Relaxed crystal structures

CaCoO3 (Pnma), relaxed in r2SCAN+U:
{"group": "Pnma", "cell": {"a": 5.526, "b": 7.442, "c": 5.244}, "sites": [["Ca", "4c", 0.0601, 0.25, 0.9907], ["Co", "4b", 0, 0, 0.5], ["O", "4c", 0.4768, 0.25, 0.084], ["O", "8d", 0.3149, 0.0382, 0.727]]}

CaCo2O4 (Cmcm), relaxed in r2SCAN+U:
{"group": "Cmcm", "cell": {"a": 3.077, "b": 9.786, "c": 9.667}, "sites": [["Ca", "4c", 0, 0.3924, 0.25], ["Co", "8f", 0, 0.1353, 0.0678], ["O", "4b", 0, 0.5, 0], ["O", "4c", 0, 0.0706, 0.25], ["O", "8f", 0, 0.2256, 0.6075]]}

CaCo2O4 (P-6), relaxed in r2SCAN+U:
{"group": "P-6", "cell": {"a": 8.832, "c": 2.927}, "sites": [["Ca", "1a", 0, 0, 0], ["Ca", "1e", "2/3", "1/3", 0], ["Ca", "1d", "1/3", "2/3", 0.5], ["Co", "3j", 0.9877, 0.3427, 0], ["Co", "3k", 0.0106, 0.6526, 0.5], ["O", "3j", 0.1209, 0.6008, 0], ["O", "3k", 0.8827, 0.3997, 0.5], ["O", "3j", 0.3063, 0.2008, 0], ["O", "3k", 0.7185, 0.8146, 0.5]]}

CaCo3O6 (P-6), relaxed in r2SCAN+U:
{"group": "P-6", "cell": {"a": 8.598, "c": 2.898}, "sites": [["Ca", "1a", 0, 0, 0], ["Ca", "1c", "1/3", "2/3", 0], ["Co", "3j", 0.0065, 0.3478, 0], ["Co", "3k", 0.3787, 0.3453, 0.5], ["O", "3j", 0.1004, 0.7838, 0], ["O", "3j", 0.5419, 0.4018, 0], ["O", "3k", 0.1087, 0.5114, 0.5], ["O", "3k", 0.2717, 0.092, 0.5]]}

Ca2CoSiO6 (P21/c), relaxed in r2SCAN+U:
{"group": "P2_1/n", "cell": {"a": 5.161, "b": 5.143, "c": 7.268, "beta": 89.97}, "sites": [["Ca", "4e", 0.4954, 0.0274, 0.25], ["Co", "2a", 0, 0, 0], ["Si", "2d", 0, 0, 0.5], ["O", "4e", 0.5601, 0.4936, 0.2429], ["O", "4e", 0.2261, 0.2879, 0.0306], ["O", "4e", 0.2114, 0.2731, 0.4683]]}

CaCo2SiO6 (Pm), relaxed in r2SCAN+U:
{"group": "Pm", "cell": {"a": 8.671, "b": 2.831, "c": 8.647, "beta": 120.07}, "sites": [["Ca", "1a", 0, 0, 0], ["Ca", "1a", 0.3291, 0, 0.673], ["Co", "1a", -0.0006, 0, 0.3586], ["Co", "1a", 0.6483, 0, 0.6595], ["Co", "1a", 0.3562, 0, 1.0086], ["Si", "1b", 0.38, 0.5, 0.3505], ["Si", "1b", 0.6597, 0.5, 0.0419], ["Co", "1b", 0.978, 0.5, 0.6398], ["O", "1a", 0.1145, 0, 0.8098], ["O", "1a", 0.2225, 0, 0.323], ["O", "1a", 0.6751, 0, 0.9031], ["O", "1a", 0.5224, 0, 0.3931], ["O", "1a", 0.6207, 0, 0.1427], ["O", "1a", 0.8643, 0, 0.478], ["O", "1b", 0.1107, 0.5, 0.5197], ["O", "1b", 0.4771, 0.5, 0.5895], ["O", "1b", 0.4198, 0.5, 0.9051], ["O", "1b", 0.2911, 0.5, 0.1176], ["O", "1b", 0.891, 0.5, 0.1775], ["O", "1b", 0.82, 0.5, 0.7369]]}
